Relaxed structures from a DFT study of interstitial H near the interface of amorphous HfO2 on amorphous InGaZnO4

They can include metastable forms and reference structures, such as a clean host or a free molecule. Learned potentials proposed many of the starting structures, and made any amorphous part.

A periodic cell (Ga20HHf40In20O160Zn20, charge +1), relaxed in r2SCAN:
261
Lattice="11 0 0 0 11 0 0 0 26.3517" pbc="T T T"
O 7.951 1.091 0.054
O 6.05 8.445 0.122
In 1.721 9.358 0.21
O 4.364 5.737 0.448
O 5.236 0.146 0.497
Ga 0.844 4.31 0.696
O 3.426 8.303 0.677
In 9.712 1.96 0.887
O 10.395 5.604 0.856
Zn 5.253 2.082 1.006
O 0.202 7.966 1.11
O 7.666 9.826 1.536
Zn 6.947 7.499 1.586
O 7.156 5.454 1.675
In 4.863 9.598 1.8
In 1.918 1.045 1.932
In 9.705 9.494 1.853
O 0.752 10.297 1.88
O 0.637 2.805 1.99
O 1.825 5.301 2.008
Zn 7.288 0.659 2.062
Ga 8.982 5.55 2.141
O 3.681 2.171 2.232
H 8.05 3.288 2.166
In 3.621 6.634 2.191
O 6.736 2.56 2.281
O 8.767 7.462 2.322
O 9.004 3.615 2.422
Ga 0.63 6.727 2.429
O 9.246 0.896 2.745
O 5.341 7.784 2.798
Zn 3.031 3.817 2.905
O 3.221 10.443 2.855
Zn 6.202 4.274 3.016
O 1.955 7.776 3.127
O 5.886 10.94 3.394
O 4.518 4.95 3.51
O 10.408 5.812 3.56
Ga 1.647 9.579 3.564
Zn 4.229 0.93 3.751
In 0.196 3.838 3.813
O 10.326 9.231 3.922
O 1.219 0.661 4.109
Zn 8.264 2.351 4.118
O 7.611 5.973 4.525
In 9.073 7.578 4.523
In 10.215 0.27 4.603
O 2.055 3.95 4.602
In 5.739 7.194 4.77
Ga 6.828 10.382 4.846
O 6.77 3.271 5.019
O 3.633 6.833 4.988
O 7.262 8.649 4.981
O 10.094 2.737 5.152
O 8.202 0.627 5.291
O 3.74 1.722 5.418
O 2.067 9.443 5.417
In 3.635 4.834 5.613
Ga 7.242 4.814 5.912
In 2.019 0.62 6.101
Zn 5.414 2.157 6.102
Ga 2.98 8.033 6.166
O 5.969 0.082 6.336
O 5.62 5.598 6.344
O 9.897 7.5 6.454
O 10.964 10.727 6.511
O 4.753 8.465 6.728
Zn 0.358 8.786 6.806
Ga 10.584 3.079 6.94
Ga 7.711 0.939 7.14
O 0.058 4.786 7.405
O 8.331 4.878 7.392
O 1.791 7.451 7.422
Ga 4.87 10.136 7.49
O 0.969 1.949 7.573
O 3.24 4.501 7.613
Ga 9.736 6.106 7.601
O 6.46 2.248 7.707
O 3.125 10.701 7.706
O 9.174 2.158 7.755
Zn 5.554 6.965 7.756
Zn 1.708 5.629 8.139
O 8.467 10.569 8.095
In 10.398 0.403 8.457
O 7.208 7.248 8.695
O 0.571 9.541 8.844
In 7.784 3.467 8.942
O 5.758 10.418 9.044
Zn 1.998 2.297 9.145
Ga 4.178 4.532 9.292
O 4.504 6.437 9.274
O 10.257 6.687 9.328
In 7.553 9.172 9.285
Ga 2.357 9.991 9.267
Zn 5.481 1.39 9.455
O 3.916 2.667 9.536
O 6.083 4.463 10.02
O 3.638 8.906 9.993
O 2.381 5.408 10.116
Ga 10.885 8.347 10.097
O 2.118 0.48 10.262
O 7.163 1.949 10.28
O 10.08 0.946 10.416
O 9.042 3.97 10.558
In 6.323 6.578 10.576
Ga 3.148 7.146 10.557
O 9.259 9.036 10.625
Ga 9.627 5.697 10.78
O 1.33 2.77 10.931
O 1.392 7.916 11.075
O 6.463 8.757 11.091
Ga 4.905 9.836 11.113
O 5.034 0.665 11.306
In 8.302 0.636 11.366
Zn 0.637 0.614 11.566
In 3.362 1.837 11.561
Ga 1.695 4.415 11.646
O 8.179 6.43 11.624
Zn 6.722 3.31 11.716
O 10.993 5.223 11.908
O 4.534 6.742 11.888
O 3.499 3.919 12.11
In 9.852 3.224 12.432
In 8.58 8.441 12.579
O 0.265 9.944 12.551
O 4.211 9.403 12.783
O 7.922 2.163 12.879
Ga 4.45 5.22 12.894
Ga 1.056 8.328 12.968
O 8.028 10.491 13.023
O 6.176 4.521 13.141
O 10.774 1.558 13.191
O 2.627 1.003 13.311
O 2.011 6.689 13.437
O 10.389 7.485 13.365
Zn 5.507 8.242 13.48
O 1.188 3.917 13.577
Zn 7.757 5.775 13.707
O 7.203 7.605 13.844
O 9.389 4.592 13.976
Zn 10.295 10.715 13.963
Hf 0.22 5.721 14.123
Zn 3.277 10.322 14.154
Hf 1.434 2.125 14.46
Hf 7.42 0.96 14.617
O 4.251 5.509 14.719
O 1.847 8.857 14.73
O 5.654 2.253 15.062
Hf 2.987 7.135 15.26
O 4.71 8.21 15.317
Hf 5.668 4.231 15.397
O 8.973 10.873 15.374
O 0.676 0.314 15.506
O 8.433 2.351 15.703
O 7.345 5.192 15.665
O 6.093 10.83 15.723
O 2.886 2.615 15.836
O 1.645 5.655 15.818
O 0.094 2.794 15.917
O 10.193 6.012 15.903
O 3.353 10.731 16.055
Hf 9.189 4.26 16.186
Hf 4.53 1.259 16.52
Hf 10.004 1.156 16.557
Hf 1.313 9.737 16.71
Hf 5.843 9.037 16.763
O 7.52 8.046 16.915
O 2.403 7.855 17.128
O 10.807 8.261 17.116
O 5.386 4.285 17.333
Hf 0.599 6.412 17.43
Hf 1.771 3.352 17.47
O 10.892 4.338 17.64
O 10.488 10.606 17.813
O 5.093 7.409 17.907
O 5.864 1.478 18.032
O 8.311 4.619 17.954
Hf 6.75 6.109 18.135
Hf 9.045 8.756 18.12
O 9.335 1.992 18.275
O 3.479 2.277 18.256
O 2.256 10.264 18.349
O 2.12 5.141 18.542
O 5.109 9.93 18.512
O 7.967 10.407 18.546
O 1.035 1.983 18.655
Hf 3.556 8.502 19.001
Hf 5.224 3.221 19.143
O 8.121 7.189 19.186
Hf 9.831 3.793 19.289
O 10.599 6.127 19.307
Hf 9.673 0.435 19.62
Hf 6.318 0.256 19.728
Hf 2.566 0.847 19.672
O 5.849 5.298 19.694
O 1.68 7.771 19.681
O 9.988 8.904 19.963
O 6.852 2.521 20.161
O 4.571 1.282 20.369
Hf 1.395 5.762 20.356
O 8.649 4.8 20.535
O 0.51 0.168 20.602
O 3.003 9.934 20.611
O 9.702 2.21 20.724
O 0.433 4.035 20.721
O 4.28 7.608 20.652
O 4.167 3.838 20.781
O 8.118 0.171 20.91
Hf 9.268 6.718 20.891
Hf 0.807 9.121 21.014
O 2.278 1.991 21.383
O 5.989 9.931 21.436
Hf 4.687 5.73 21.57
Hf 7.548 3.561 21.72
O 0.173 7.021 21.741
Hf 0.381 2.24 21.849
O 7.901 7.832 21.858
O 2.565 5.933 21.97
Hf 4.186 9.238 22.245
Hf 4.136 2.344 22.304
O 6.516 5.218 22.286
Hf 7.887 9.782 22.376
O 10.073 9.532 22.549
O 2.087 8.693 22.593
O 4.056 0.241 22.845
O 6.183 2.44 22.882
O 8.954 5.647 22.865
O 5.08 7.409 23.093
O 8.782 2.858 23.185
O 4.155 4.292 23.207
O 0.616 0.807 23.435
Hf 1.547 6.957 23.419
O 0.448 3.392 23.509
Hf 7.247 6.737 23.563
O 8.535 0.129 24.001
O 7.244 8.788 24.115
O 3.263 2.127 24.292
Hf 9.707 4.41 24.291
Hf 10.415 10.396 24.323
Hf 7.371 2.002 24.53
O 3.962 9.296 24.523
O 6.148 0.333 24.587
O 0.111 6.01 24.575
O 2.955 6.349 24.704
Hf 4.157 0.266 24.871
O 5.877 5.872 24.892
O 0.629 8.633 24.865
Hf 1.233 2.058 24.965
Hf 3.984 4.371 25.167
O 8.483 6.435 25.263
Hf 4.574 7.445 25.308
O 8.173 3.694 25.456
O 5.541 3.109 25.748
Hf 10.175 7.284 25.814
Hf 7.299 10.042 25.784
O 10.891 0.729 25.919
O 10.716 3.292 25.904
O 9.32 9.266 25.891
O 2.249 3.677 26.023
O 2.438 0.406 26.157
Zn 6.793 4.81 26.238

A periodic cell (Ga20HHf40In20O160Zn20, charge +1), relaxed in r2SCAN:
261
Lattice="11 0 0 0 11 0 0 0 26.3517" pbc="T T T"
O 7.89 0.923 0.036
O 6.075 8.348 0.127
In 1.739 9.321 0.219
O 4.405 5.675 0.425
O 5.149 0.059 0.453
H 7.347 3.117 0.735
Ga 0.81 4.338 0.692
O 3.447 8.253 0.653
In 9.578 2.112 0.904
Zn 5.087 1.977 1.01
O 10.374 5.618 0.953
O 0.269 7.939 1.093
O 7.608 9.762 1.572
Zn 7.014 7.651 1.749
O 7.185 5.548 1.823
In 4.801 9.576 1.824
O 0.719 10.283 1.833
In 1.826 1.038 1.913
O 0.635 2.81 1.91
In 9.69 9.571 1.883
Zn 7.237 0.625 2.037
O 1.846 5.324 1.97
O 6.631 2.514 2.121
O 3.584 2.154 2.226
In 3.655 6.594 2.192
Ga 9 5.549 2.341
O 8.859 7.516 2.354
Ga 0.664 6.742 2.466
O 9.22 0.874 2.667
O 9.207 3.697 2.721
O 5.329 7.795 2.83
O 3.164 10.442 2.832
Zn 2.954 3.81 2.9
Zn 6.197 4.212 2.935
O 1.994 7.81 3.121
O 5.828 10.95 3.38
O 4.502 4.897 3.466
Ga 1.581 9.591 3.59
Zn 4.151 0.919 3.748
O 10.485 5.949 3.685
In 0.102 3.845 3.795
Zn 8.211 2.454 3.903
O 10.387 9.319 3.947
O 1.215 0.643 4.094
In 10.196 0.388 4.628
O 1.986 3.989 4.581
O 7.689 6.042 4.573
In 9.152 7.647 4.568
In 5.784 7.219 4.798
Ga 6.82 10.427 4.818
O 6.75 3.301 4.945
O 7.297 8.704 4.936
O 3.666 6.819 4.973
O 8.164 0.71 5.231
O 10.192 2.639 5.21
O 3.721 1.755 5.411
O 2.07 9.444 5.438
In 3.632 4.811 5.569
Ga 7.266 4.814 5.878
In 2.012 0.632 6.108
Zn 5.423 2.172 6.06
Ga 2.997 8.019 6.141
O 5.959 0.106 6.316
O 5.639 5.592 6.321
O 9.916 7.552 6.517
O 10.968 10.756 6.517
O 4.777 8.466 6.705
Zn 0.401 8.816 6.817
Ga 10.63 3.072 6.959
Ga 7.734 0.983 7.098
O 0.072 4.789 7.428
O 8.341 4.887 7.378
O 1.83 7.455 7.428
Ga 4.879 10.143 7.469
O 0.997 1.941 7.617
O 3.268 4.502 7.59
Ga 9.751 6.11 7.601
O 6.473 2.278 7.673
Zn 5.558 6.949 7.74
O 3.139 10.713 7.706
O 9.192 2.174 7.775
Zn 1.736 5.627 8.115
O 8.462 10.594 8.059
In 10.395 0.409 8.464
O 7.205 7.266 8.685
O 0.588 9.552 8.85
In 7.796 3.477 8.927
O 5.757 10.424 9.031
Zn 2.023 2.282 9.174
Ga 4.196 4.53 9.273
O 4.511 6.437 9.265
O 10.259 6.684 9.338
In 7.561 9.192 9.258
Ga 2.376 9.997 9.264
Zn 5.496 1.392 9.442
O 3.937 2.67 9.548
O 6.099 4.474 10.014
O 3.65 8.902 9.991
O 2.396 5.399 10.117
Ga 10.893 8.344 10.085
O 2.151 0.469 10.291
O 7.174 1.957 10.27
O 10.085 0.944 10.43
Ga 3.153 7.143 10.545
O 9.021 3.974 10.584
In 6.333 6.593 10.56
O 9.268 9.047 10.608
Ga 9.633 5.696 10.785
O 1.344 2.756 10.956
O 1.396 7.914 11.075
O 6.486 8.778 11.088
Ga 4.914 9.84 11.105
O 5.065 0.665 11.308
In 8.297 0.644 11.37
Zn 0.648 0.61 11.57
In 3.393 1.831 11.579
Ga 1.709 4.41 11.647
O 8.183 6.437 11.622
Zn 6.759 3.335 11.702
O -0.001 5.212 11.911
O 4.547 6.745 11.882
O 3.507 3.914 12.129
In 9.867 3.224 12.437
In 8.582 8.447 12.559
O 0.277 9.952 12.572
O 4.214 9.405 12.775
O 7.93 2.168 12.891
Ga 4.469 5.221 12.883
Ga 1.056 8.33 12.965
O 8.097 10.505 13.049
O 6.196 4.529 13.144
O 10.782 1.559 13.206
O 2.651 1.006 13.333
O 2.009 6.692 13.444
O 10.39 7.482 13.357
Zn 5.507 8.233 13.462
O 1.191 3.919 13.586
Zn 7.768 5.79 13.704
O 7.208 7.618 13.837
O 9.39 4.595 13.986
Zn 10.267 10.724 13.961
Hf 0.222 5.721 14.123
Zn 3.29 10.315 14.159
Hf 1.437 2.123 14.459
Hf 7.447 0.982 14.64
O 4.256 5.51 14.711
O 1.849 8.857 14.74
O 5.678 2.269 15.062
Hf 2.986 7.124 15.258
O 4.701 8.212 15.3
Hf 5.679 4.245 15.391
O 8.993 10.902 15.42
O 0.679 0.323 15.54
O 7.347 5.221 15.68
O 6.105 10.844 15.715
O 8.451 2.366 15.753
O 2.891 2.623 15.834
O 1.643 5.644 15.827
O 0.111 2.807 15.928
O 10.199 6.028 15.908
O 3.382 10.726 16.065
Hf 9.19 4.283 16.196
Hf 4.535 1.278 16.507
Hf 10.031 1.176 16.608
Hf 5.814 9.058 16.745
Hf 1.304 9.722 16.698
O 7.509 8.107 16.899
O 2.399 7.842 17.127
O 10.803 8.268 17.127
O 5.389 4.283 17.328
Hf 0.601 6.412 17.439
Hf 1.76 3.356 17.458
O 10.871 4.338 17.655
O 5.081 7.41 17.889
O 10.448 10.605 17.861
O 5.856 1.473 18.03
O 8.298 4.629 17.968
Hf 6.728 6.116 18.128
Hf 9.033 8.779 18.11
O 3.479 2.29 18.249
O 2.238 10.236 18.342
O 9.345 2.009 18.355
O 2.113 5.146 18.54
O 5.094 9.922 18.52
O 1.042 1.933 18.594
O 7.959 10.425 18.591
Hf 3.541 8.485 18.992
Hf 5.221 3.221 19.139
O 8.117 7.19 19.149
Hf 9.785 3.841 19.32
O 10.588 6.101 19.323
Hf 2.573 0.836 19.624
Hf 6.288 0.243 19.741
Hf 9.61 0.452 19.657
O 5.821 5.309 19.684
O 1.661 7.757 19.671
O 9.971 8.859 19.978
O 6.838 2.506 20.164
O 4.556 1.266 20.351
Hf 1.399 5.751 20.364
O 0.45 0.192 20.614
O 8.607 4.81 20.585
O 4.263 7.589 20.646
O 2.981 9.921 20.598
O 0.448 3.996 20.67
O 4.152 3.827 20.774
O 9.577 2.274 20.887
Hf 9.272 6.758 20.867
O 8.082 0.175 20.954
Hf 0.792 9.12 21.01
O 2.278 1.965 21.322
O 5.971 9.911 21.436
Hf 4.7 5.703 21.564
O 0.201 7.026 21.742
Hf 0.396 2.204 21.803
Hf 7.571 3.45 21.765
O 7.846 7.821 21.813
O 2.575 5.928 21.975
Hf 4.183 9.218 22.225
Hf 4.111 2.318 22.288
O 6.548 5.144 22.268
Hf 7.875 9.765 22.398
O 2.079 8.719 22.594
O 10.064 9.518 22.557
O 4.028 0.209 22.817
O 6.146 2.339 22.84
O 9.061 5.757 22.822
O 5.112 7.365 23.071
O 4.17 4.265 23.211
O 0.527 0.841 23.427
O 0.392 3.431 23.427
Hf 1.576 6.991 23.42
Hf 7.265 6.683 23.494
O 8.501 3.095 23.617
O 8.495 0.043 24.005
O 7.291 8.671 24.131
O 3.113 2.072 24.187
Hf 9.847 4.531 24.22
Hf 10.369 10.404 24.349
O 6.104 0.211 24.538
O 3.958 9.26 24.503
O 0.18 6.063 24.637
Hf 7.097 1.985 24.712
O 2.986 6.337 24.685
Hf 4.09 0.253 24.838
O 5.913 5.811 24.861
O 0.6 8.645 24.883
Hf 1.157 2.061 24.971
Hf 3.973 4.355 25.168
O 8.551 6.153 25.261
Hf 4.607 7.425 25.294
O 5.338 2.8 25.597
Hf 7.264 9.964 25.784
O 10.779 0.81 25.918
O 10.608 3.399 25.851
Hf 10.172 7.286 25.895
O 9.288 9.201 25.932
O 2.185 3.703 25.952
O 2.36 0.402 26.103
O 7.85 3.419 26.27
Zn 7.004 5.236 26.304

A periodic cell (Ga20HHf40In20O160Zn20, net moment 1 μB), relaxed in r2SCAN:
261
Lattice="11 0 0 0 11 0 0 0 26.3517" pbc="T T T"
O 7.827 1.029 0.034
O 6.033 8.439 0.097
In 1.749 9.343 0.243
H 7.947 6.034 0.289
O 5.141 0.068 0.445
O 4.443 5.588 0.423
O 3.436 8.217 0.641
Ga 0.833 4.362 0.745
In 9.39 2.24 0.876
O 10.427 5.678 0.945
Zn 5.155 1.97 0.965
O 0.226 8.02 1.122
O 7.485 5.745 1.166
O 7.659 9.795 1.533
Zn 7.045 7.742 1.669
In 4.784 9.562 1.803
O 0.738 10.343 1.837
In 1.856 1.084 1.945
In 9.73 9.593 1.862
O 0.788 2.916 2.046
O 1.882 5.396 1.968
Zn 7.253 0.618 2.087
O 6.683 2.507 2.123
In 3.682 6.572 2.16
O 3.667 2.171 2.25
Ga 9.024 5.607 2.334
O 8.829 7.541 2.423
Ga 0.686 6.798 2.463
O 9.217 0.958 2.678
O 9.196 3.759 2.651
O 5.373 7.751 2.767
O 3.179 10.453 2.825
Zn 2.873 3.792 2.916
O 2.022 7.858 3.105
Zn 5.901 3.746 3.23
O 5.848 10.894 3.387
O 4.487 4.886 3.489
Ga 1.59 9.619 3.603
O 10.516 5.988 3.684
Zn 4.183 0.892 3.76
In 0.089 3.9 3.839
Zn 8.309 2.462 3.922
O 10.397 9.331 3.935
O 1.224 0.644 4.112
O 7.703 5.95 4.415
In 10.204 0.375 4.635
O 1.975 4.012 4.63
In 9.152 7.652 4.576
In 5.785 7.169 4.743
Ga 6.821 10.385 4.853
O 6.781 3.211 4.994
O 3.669 6.817 4.962
O 7.28 8.65 4.971
O 10.136 2.667 5.201
O 8.178 0.648 5.256
O 3.715 1.741 5.406
O 2.085 9.448 5.448
In 3.622 4.815 5.604
Ga 7.3 4.801 5.819
In 2.015 0.625 6.13
Ga 3.006 8.015 6.143
Zn 5.37 2.133 6.158
O 5.952 0.077 6.34
O 5.683 5.593 6.282
O 9.906 7.554 6.521
O 10.972 10.749 6.531
O 4.77 8.446 6.736
Zn 0.405 8.811 6.83
Ga 10.611 3.077 6.965
Ga 7.737 0.963 7.108
O 8.346 4.877 7.342
O 0.069 4.791 7.429
O 1.825 7.443 7.419
Ga 4.877 10.113 7.503
O 0.985 1.949 7.622
O 3.273 4.503 7.622
Ga 9.743 6.11 7.608
O 6.467 2.245 7.709
Zn 5.586 6.928 7.732
O 3.147 10.72 7.734
O 9.183 2.168 7.78
Zn 1.73 5.623 8.128
O 8.467 10.585 8.086
In 10.397 0.409 8.48
O 7.23 7.238 8.696
In 7.787 3.484 8.924
O 0.592 9.545 8.866
O 5.76 10.401 9.066
Zn 2.015 2.286 9.182
Ga 4.195 4.528 9.3
O 4.525 6.439 9.271
O 10.27 6.677 9.345
In 7.574 9.168 9.272
Ga 2.377 9.996 9.281
Zn 5.496 1.38 9.456
O 3.932 2.66 9.564
O 6.092 4.466 10.034
O 3.649 8.899 10.01
O 2.406 5.394 10.136
Ga 10.901 8.335 10.1
O 2.147 0.467 10.308
O 7.17 1.965 10.277
O 10.075 0.945 10.449
O 9.038 3.967 10.566
In 6.337 6.58 10.569
Ga 3.162 7.139 10.556
O 9.275 9.028 10.628
Ga 9.639 5.689 10.789
O 1.335 2.753 10.968
O 1.403 7.901 11.092
O 6.492 8.752 11.106
Ga 4.929 9.831 11.11
O 5.075 0.658 11.332
In 8.269 0.616 11.356
Zn 0.639 0.6 11.579
In 3.392 1.819 11.586
O 8.187 6.415 11.639
Zn 6.734 3.312 11.712
Ga 1.709 4.403 11.66
O 0.001 5.205 11.922
O 4.549 6.736 11.898
O 3.506 3.901 12.144
In 9.851 3.2 12.419
In 8.575 8.425 12.569
O 0.283 9.94 12.58
O 4.226 9.398 12.784
O 7.914 2.144 12.889
Ga 4.465 5.212 12.895
Ga 1.055 8.314 12.976
O 8.084 10.486 13.049
O 10.77 1.548 13.218
O 6.189 4.51 13.159
O 2.644 0.995 13.338
O 10.39 7.469 13.374
O 2.011 6.675 13.458
Zn 5.508 8.217 13.473
O 1.195 3.907 13.599
Zn 7.769 5.768 13.708
O 7.208 7.597 13.856
Zn 10.243 10.706 13.948
O 9.389 4.57 13.986
Hf 0.218 5.703 14.128
Zn 3.281 10.3 14.155
Hf 1.425 2.108 14.46
Hf 7.422 0.957 14.627
O 4.255 5.495 14.725
O 1.848 8.839 14.747
O 5.654 2.243 15.064
Hf 2.985 7.111 15.271
O 4.703 8.196 15.316
Hf 5.676 4.221 15.391
O 8.965 10.87 15.409
O 0.668 0.305 15.529
O 8.431 2.346 15.723
O 7.344 5.196 15.689
O 6.085 10.819 15.72
O 2.878 2.601 15.843
O 1.644 5.632 15.84
O 0.093 2.788 15.932
O 10.193 6.004 15.911
O 3.353 10.71 16.061
Hf 9.189 4.253 16.194
Hf 4.513 1.251 16.512
Hf 10.006 1.148 16.578
Hf 1.303 9.721 16.704
Hf 5.828 9.03 16.759
O 7.51 8.047 16.917
O 2.396 7.837 17.14
O 10.797 8.252 17.127
O 5.375 4.267 17.327
Hf 0.592 6.402 17.442
Hf 1.758 3.344 17.465
O 10.879 4.33 17.652
O 10.463 10.592 17.837
O 5.083 7.393 17.902
O 5.839 1.457 18.029
O 8.306 4.603 17.967
Hf 6.744 6.096 18.122
Hf 9.032 8.751 18.127
O 9.324 1.983 18.302
O 3.458 2.267 18.257
O 2.241 10.252 18.345
O 5.094 9.909 18.517
O 1.014 1.966 18.642
O 2.108 5.13 18.554
O 7.948 10.396 18.566
Hf 3.537 8.488 18.994
Hf 5.204 3.207 19.132
O 8.115 7.168 19.176
Hf 9.819 3.788 19.305
O 10.588 6.108 19.32
Hf 9.648 0.43 19.638
Hf 6.293 0.242 19.734
Hf 2.535 0.835 19.666
O 5.84 5.282 19.685
O 1.658 7.758 19.684
O 9.965 8.875 19.981
O 6.829 2.495 20.148
O 4.539 1.264 20.364
Hf 1.384 5.75 20.367
O 0.486 0.155 20.605
O 8.636 4.787 20.555
O 4.26 7.589 20.645
O 2.976 9.914 20.607
O 0.422 4.024 20.733
O 9.67 2.208 20.767
O 4.141 3.828 20.76
O 8.091 0.166 20.922
Hf 9.257 6.711 20.896
Hf 0.788 9.109 21.025
O 2.242 1.988 21.37
O 5.963 9.918 21.436
Hf 4.681 5.712 21.555
Hf 7.52 3.533 21.713
O 0.164 7.011 21.756
O 7.872 7.817 21.836
Hf 0.357 2.238 21.879
O 2.554 5.925 21.98
Hf 4.165 9.217 22.237
Hf 4.096 2.325 22.289
O 6.509 5.198 22.272
Hf 7.878 9.762 22.375
O 2.071 8.677 22.594
O 10.047 9.535 22.57
O 3.992 0.223 22.824
O 6.139 2.405 22.851
O 8.957 5.661 22.881
O 5.067 7.381 23.082
O 8.691 2.905 23.248
O 4.136 4.276 23.171
O 0.589 0.804 23.449
Hf 1.538 6.946 23.431
O 0.351 3.385 23.542
Hf 7.256 6.709 23.558
O 8.488 0.12 23.991
O 7.247 8.748 24.107
O 3.201 2.139 24.268
Hf 9.638 4.429 24.364
Hf 10.376 10.414 24.362
O 6.086 0.282 24.539
Hf 7.295 1.959 24.528
O 3.946 9.258 24.5
O 0.118 6.003 24.599
O 2.959 6.303 24.715
Hf 4.087 0.242 24.841
O 5.935 5.852 24.876
O 0.633 8.642 24.878
Hf 1.129 2.059 25.017
Hf 3.875 4.312 25.115
O 8.548 6.368 25.277
Hf 4.609 7.401 25.276
O 8.132 3.598 25.599
O 5.445 2.998 25.678
Hf 10.23 7.306 25.849
Hf 7.251 10.022 25.765
O 10.721 0.828 25.906
O 9.293 9.243 25.884
O 10.669 3.375 25.968
O 2.179 3.674 26.006
O 2.353 0.406 26.109
Zn 6.482 4.576 26.326
